Relaxed crystal structures

Cu2GaAlTe4 (C2), relaxed in r2SCAN+rVV10:
{"group": "C2", "cell": {"a": 13.372, "b": 6.007, "c": 12.021, "beta": 116.68}, "sites": [["Cu", "4c", 0.625, 0, 0.9377], ["Cu", "4c", 0.6251, 0.0027, 0.4372], ["Ga", "4c", 0.1248, 0.0014, 0.1873], ["Al", "4c", 0.1251, 0.0011, 0.6876], ["Te", "4c", 0.7501, 0.2505, 0.1199], ["Te", "4c", 0.7499, 0.2515, 0.6197], ["Te", "2a", 0, 0.2625, 0], ["Te", "2b", 0, 0.2605, 0.5], ["Te", "4c", 0.5005, 0.2407, 0.7504]]}
